Relaxed structures from a DFT study of randomly placed Ni atoms on Si sites in NiSi (Pnma); 6.2 per 100 lattice sites, or 12% of the Si sites

They can include metastable forms, forms that only their symmetry keeps from distorting, and reference structures, such as a clean host or a free molecule. Many lattices were held, and may come from another functional. Learned potentials proposed many of the starting structures, and made any amorphous part.

A periodic cell (108 Ni and 84 Si atoms), relaxed in PBEsol with the lattice free:
192
Lattice="-0.0314 0.0107 -11.6859 -10.8758 -8.7789 -0.0194 -10.8533 8.7586 -0.038" pbc="T T T"
Ni -10.042 0.59 -11.649
Si -15.346 -2.378 -11.524
Si -15.256 -5.178 -11.443
Si -20.679 0.733 -11.365
Si -4.381 1.022 -11.376
Si -10.133 3.436 -11.399
Si -15.345 3.644 -11.401
Si -10.007 6.493 -11.353
Si -9.795 -5.027 -11.336
Si -9.708 -1.87 -11.281
Si -15.455 0.587 -11.347
Si -4.475 -2.009 -11.231
Ni -8.503 4.95 -10.761
Ni -8.168 -3.578 -10.68
Ni -8.476 2.118 -10.735
Ni -13.545 -3.688 -10.592
Ni -19.107 -0.892 -10.63
Ni -13.77 -0.817 -10.589
Ni -2.71 -0.512 -10.56
Ni -13.79 2.007 -10.593
Ni -19.005 2.182 -10.6
Ni -13.673 5.12 -10.641
Ni -13.473 -6.469 -10.501
Ni -8.076 -0.277 -10.547
Ni -16.248 -3.783 -9.977
Ni -16.447 -0.953 -9.983
Ni -16.4 2.159 -9.955
Ni -11.038 4.964 -9.951
Ni -10.806 -6.548 -9.875
Ni -5.428 -3.623 -9.935
Ni -10.736 -3.463 -9.925
Ni -5.4 -0.362 -9.874
Ni -11.134 2.05 -9.89
Ni -10.848 8.059 -9.919
Ni -10.957 -0.666 -9.782
Ni -5.126 2.297 -9.651
Si -18.157 -2.594 -9.311
Si -12.565 6.6 -9.264
Si -7.122 -4.979 -9.194
Si -12.528 -2.183 -9.174
Si -18.042 0.599 -9.201
Si -12.765 3.541 -9.238
Ni -7.204 3.557 -9.246
Ni -7.182 -1.993 -9.055
Si -12.751 0.611 -9.09
Si -12.416 -5.018 -9.018
Si -1.61 0.842 -9.021
Si -7.078 1.229 -9.029
Si -9.202 4.559 -8.553
Si -14.582 -3.581 -8.46
Si -9.064 -0.454 -8.474
Si -14.616 5.148 -8.458
Si -9.077 -6.58 -8.378
Si -8.891 -3.366 -8.441
Si -14.727 -0.955 -8.395
Si -19.968 -0.905 -8.416
Si -3.611 -0.565 -8.445
Si -14.738 2.039 -8.382
Ni -9.153 2.131 -8.409
Si -3.566 2.275 -8.142
Ni -10.479 -4.867 -7.865
Ni -16.464 -2.36 -7.915
Ni -5.176 -1.955 -7.837
Ni -16.257 3.623 -7.777
Ni -10.851 6.459 -7.75
Ni -10.692 -8.14 -7.723
Ni -10.777 -2.134 -7.656
Ni -16.338 0.532 -7.725
Ni -11.088 3.537 -7.739
Ni -10.98 0.679 -7.649
Ni -5.317 0.744 -7.557
Ni -5.333 3.808 -7.544
Ni -8.316 6.217 -7.123
Ni -13.492 6.624 -7.053
Ni -8.004 -5.095 -7.027
Ni -13.37 -2.23 -7.024
Ni -19.013 0.65 -7.006
Ni -13.703 3.599 -7.035
Ni -13.606 -4.897 -6.943
Ni -8.292 -1.885 -6.894
Ni -13.725 0.532 -6.93
Ni -2.616 0.699 -6.852
Ni -7.912 0.764 -6.822
Ni -7.958 3.632 -6.837
Ni -11.69 -6.318 -6.295
Si -11.718 -3.781 -6.317
Ni -6.343 -3.339 -6.307
Si -17.292 2.096 -6.323
Si -12.068 2.102 -6.259
Si -11.922 5.043 -6.329
Si -6.399 -0.862 -6.23
Si -11.89 -0.765 -6.169
Si -0.951 -0.733 -6.243
Si -17.383 -3.466 -6.127
Ni -17.372 -1.033 -6.113
Si -6.282 2.271 -6.15
Ni -15.378 -2.472 -5.708
Si -9.918 3.504 -5.676
Si -9.78 -5.164 -5.592
Si -4.443 -2.295 -5.574
Si -9.846 0.737 -5.569
Si -15.527 3.833 -5.592
Si -10.02 -7.867 -5.535
Si -15.54 0.366 -5.475
Si -9.903 6.47 -5.519
Si -15.256 -4.811 -5.368
Si -9.886 -2.187 -5.421
Si -4.364 0.748 -5.358
Ni -13.36 -3.612 -4.87
Ni -8.203 -3.607 -4.873
Ni -13.612 5.076 -4.92
Ni -13.614 -6.409 -4.756
Ni -19.335 -0.677 -4.778
Ni -18.99 2.15 -4.778
Ni -13.872 2.186 -4.831
Ni -13.688 -0.934 -4.745
Ni -2.705 -0.811 -4.727
Ni -8.137 -0.687 -4.68
Ni -8.165 2.185 -4.724
Ni -8.344 4.939 -4.713
Ni -10.827 -3.727 -4.082
Ni -10.929 -0.714 -4.068
Ni -11.057 2.176 -4.142
Ni -16.429 2.264 -4.123
Ni -10.973 4.966 -4.115
Ni -10.968 7.973 -4.08
Ni -16.649 -3.714 -3.964
Ni -5.428 -0.85 -4.043
Ni -5.373 2.345 -4.019
Ni -10.838 -6.434 -3.947
Ni -5.479 -3.578 -3.911
Ni -16.358 -1.064 -3.921
Si -17.944 0.582 -3.467
Si -12.832 0.672 -3.453
Si -18.252 -2.229 -3.395
Si -1.679 0.828 -3.411
Si -12.576 -4.962 -3.251
Si -7.26 -4.93 -3.285
Si -7.014 0.756 -3.319
Si -12.794 3.666 -3.318
Si -12.676 6.408 -3.269
Si -12.526 -2.288 -3.239
Si -7.211 -2.252 -3.207
Si -7.208 3.555 -3.142
Ni -14.543 -3.404 -2.794
Si -9.098 -6.491 -2.558
Si -3.679 -0.758 -2.567
Si -20.1 -0.742 -2.595
Si -9.284 2.024 -2.631
Si -14.728 2.21 -2.613
Si -3.6 2.358 -2.553
Si -9.313 4.972 -2.554
Ni -9.001 -3.458 -2.484
Si -14.683 -1.06 -2.515
Si -9.14 -0.678 -2.526
Ni -14.433 5.113 -2.543
Ni -11.104 0.69 -2.079
Ni -16.314 0.609 -1.881
Ni -5.232 0.845 -1.887
Ni -11.004 3.465 -1.883
Ni -5.288 3.708 -1.881
Ni -10.889 6.555 -1.852
Ni -10.841 -7.985 -1.844
Ni -10.785 -5.097 -1.795
Ni -16.564 -2.457 -1.79
Ni -10.84 -1.964 -1.771
Ni -16.35 3.631 -1.845
Ni -5.412 -1.992 -1.735
Ni -13.732 0.613 -1.204
Ni -18.972 0.694 -1.188
Ni -7.968 0.83 -1.211
Ni -2.606 0.784 -1.158
Ni -8.253 6.47 -1.167
Ni -8.009 -5.189 -1.059
Ni -13.396 -4.998 -1.099
Ni -13.535 3.403 -1.057
Ni -8.346 3.482 -1.148
Ni -13.37 -2.174 -1.012
Ni -2.65 -2.01 -0.967
Ni -7.919 -1.847 -0.961
Si -17.385 -0.889 -0.455
Si -12.004 5.039 -0.504
Si -11.81 -6.507 -0.372
Si -11.668 -3.55 -0.368
Si -6.406 -3.545 -0.425
Si -0.954 -0.652 -0.356
Si -11.954 1.925 -0.364
Si -17.278 2.116 -0.446
Si -11.902 -0.626 -0.282
Si -6.3 -0.409 -0.295
Si -6.578 4.769 -0.307
Ni -6.324 2.353 -0.062

A periodic cell (108 Ni and 84 Si atoms), relaxed in PBEsol with the lattice free:
192
Lattice="5.2506 -0.0035 -11.4957 10.5612 6.1671 5.7761 5.2647 -12.3144 0.0046" pbc="T T T"
Si 6.301 -2.201 -11.04
Ni 7.863 -3.847 -10.424
Ni 7.836 -6.878 -10.333
Ni 10.513 -6.999 -9.671
Ni 10.397 -3.721 -9.746
Ni 10.378 -9.871 -9.609
Ni 5.117 -0.886 -9.583
Si 14.062 -8.455 -9.132
Si 8.8 -8.418 -8.969
Si 8.894 -5.355 -9.02
Si 8.745 -2.154 -8.991
Si 8.832 0.644 -8.929
Si 12.187 -10.102 -8.268
Si 12.254 -3.725 -8.31
Si 12.37 -0.902 -8.292
Si 6.917 -6.869 -8.179
Si 12.266 -6.847 -8.233
Si 6.938 -3.811 -8.241
Ni 7.036 -0.711 -8.225
Ni 16.176 -5.81 -7.719
Ni 15.726 -8.322 -7.596
Ni 10.493 -11.453 -7.549
Ni 10.57 -8.438 -7.505
Ni 10.584 -5.337 -7.535
Ni 5.272 -2.434 -7.516
Ni 10.566 -2.295 -7.542
Ni 10.654 0.665 -7.529
Ni 13.176 -8.469 -6.924
Ni 13.093 -5.276 -6.859
Ni 7.921 -8.436 -6.798
Ni 7.907 -5.33 -6.802
Ni 8.004 -2.445 -6.786
Ni 13.238 -2.335 -6.79
Ni 8.07 0.91 -6.755
Ni 18.523 -5.847 -6.75
Ni 13.188 0.628 -6.731
Ni 13.5 3.993 -6.648
Ni 15.092 -4.046 -6.373
Si 4.37 -0.772 -6.283
Si 9.57 -6.879 -6.151
Si 14.759 -6.753 -6.241
Si 9.535 -0.779 -6.162
Si 14.822 2.243 -6.182
Si 9.693 2.373 -6.249
Si 9.527 -10.012 -6.143
Si 9.601 -3.85 -6.105
Si 14.808 -0.801 -6.065
Si 15.082 5.484 -6.017
Si 16.671 -2.381 -5.452
Si 11.571 3.916 -5.539
Si 11.48 -8.441 -5.376
Si 16.743 -5.358 -5.389
Si 6.237 -2.337 -5.395
Si 11.553 -2.337 -5.362
Si 6.298 0.792 -5.413
Si 6.231 -8.522 -5.321
Si 6.169 -5.414 -5.259
Si 11.515 -5.373 -5.285
Si 11.433 0.759 -5.29
Si 16.77 0.775 -5.295
Ni 7.871 2.473 -4.807
Ni 7.798 -10.147 -4.683
Ni 7.824 -0.862 -4.741
Ni 2.761 -0.615 -4.733
Ni 13.143 -6.955 -4.648
Ni 7.867 -6.878 -4.648
Ni 7.849 -3.899 -4.611
Ni 13.198 -3.851 -4.644
Ni 18.346 -3.781 -4.61
Ni 13.111 -0.743 -4.58
Ni 13.164 2.278 -4.64
Ni 18.382 -6.933 -4.548
Ni 10.597 2.466 -4.075
Ni 10.494 -10.015 -3.987
Ni 15.773 -6.984 -4.012
Ni 10.5 -0.896 -4
Ni 5.314 -0.752 -4.003
Ni 15.788 2.377 -3.951
Ni 5.177 -7.062 -3.937
Ni 10.508 -6.95 -3.936
Ni 5.222 -3.792 -3.922
Ni 10.513 -3.808 -3.937
Ni 15.796 -3.787 -3.911
Ni 15.787 -0.823 -3.922
Si 3.555 -2.213 -3.358
Si 8.818 -8.52 -3.334
Si 14.148 -8.518 -3.268
Si 14.183 -5.407 -3.286
Si 19.405 -5.37 -3.278
Si 3.634 0.759 -3.253
Ni 8.857 0.836 -3.326
Si 14.175 0.762 -3.251
Si 8.893 -5.377 -3.201
Si 8.857 -2.307 -3.238
Si 14.117 -2.295 -3.244
Si 14.088 3.832 -3.187
Si 7.054 2.164 -2.648
Si 6.894 -10.076 -2.467
Si 6.895 -6.961 -2.467
Si 12.265 -3.826 -2.457
Si 7.142 -0.621 -2.511
Si 12.248 2.308 -2.47
Si 12.226 -6.975 -2.377
Si 17.404 -6.977 -2.418
Si 6.941 -3.823 -2.401
Si 17.481 -3.829 -2.42
Si 12.031 -0.68 -2.399
Ni 10.601 3.709 -1.877
Ni 5.28 -8.562 -1.751
Ni 10.539 -8.561 -1.823
Ni 5.265 -5.385 -1.811
Ni 15.893 -5.357 -1.832
Ni 10.654 -5.329 -1.798
Ni 15.86 -2.275 -1.76
Ni 5.329 -2.21 -1.837
Ni 5.369 0.756 -1.829
Ni 10.568 -2.412 -1.736
Ni 15.836 0.818 -1.71
Ni 10.568 1.042 -1.637
Ni 13.15 -8.656 -1.154
Ni 2.659 -2.135 -1.175
Ni 2.64 0.631 -1.19
Ni 7.947 -8.459 -1.109
Ni 7.891 -5.424 -1.105
Ni 13.244 -5.382 -1.109
Ni 18.441 -5.404 -1.081
Ni 8.011 -2.304 -1.075
Ni 13.146 -2.182 -1.128
Ni 13.237 0.751 -1.05
Ni 8.012 0.912 -1.024
Ni 13.145 3.864 -0.988
Si 9.607 -6.842 -0.455
Si 4.247 -3.761 -0.499
Si 9.593 -0.693 -0.483
Si 9.507 -10.108 -0.439
Ni 14.948 -7.047 -0.367
Si 14.888 -3.88 -0.446
Si 4.367 -0.736 -0.413
Si 4.417 -6.931 -0.336
Si 14.84 -0.799 -0.335
Si 14.808 2.33 -0.315
Si 9.74 2.842 0.002
Ni 9.733 -4.074 0.173
Si 11.412 -8.581 0.342
Ni 6.043 -11.48 0.382
Si 6.318 -8.572 0.447
Si 16.647 -5.693 0.417
Si 6.103 -5.414 0.387
Si 6.313 -2.261 0.376
Si 6.262 0.794 0.397
Si 11.55 0.785 0.425
Si 11.624 -5.278 0.492
Si 11.252 -2.353 0.484
Ni 13.16 -3.565 0.844
Ni 12.973 -7.042 0.874
Ni 7.589 -4.02 1.005
Ni 2.66 -0.665 0.975
Ni 7.805 2.3 1.023
Ni 7.901 -10.133 1.102
Ni 7.901 -6.747 1.097
Ni 13.101 -0.936 1.128
Ni 7.903 -0.672 1.06
Ni 11.395 4.133 1.051
Ni 13.154 2.308 1.17
Ni 10.486 -6.99 1.676
Ni 15.731 -3.861 1.749
Ni 5.3 -0.781 1.783
Ni 10.438 -0.606 1.788
Ni 5.167 2.25 1.786
Ni 15.185 -6.429 1.953
Ni 10.581 2.032 1.968
Ni 11.076 -3.857 2.243
Ni 8.941 -2.596 2.299
Si 14.147 0.697 2.431
Ni 9.004 3.79 2.388
Ni 13.221 -5.177 2.504
Si 9.113 -5.07 2.494
Si 8.727 0.944 2.613
Si 13.893 -2.857 2.803
Si 11.968 5.456 3.047
Si 12.433 -7.385 3.06
Si 12.244 -0.795 3.23
Si 12.302 2.307 3.363
Ni 7.089 2.476 3.373
Ni 15.662 -5.233 3.876
Ni 10.566 -2.051 3.933
Ni 10.609 0.687 4.049
Ni 10.702 3.802 4.069
Ni 12.178 -3.863 4.342
Ni 13.261 0.671 4.69
Ni 13.336 -2.001 4.841
Si 14.778 -3.943 5.436
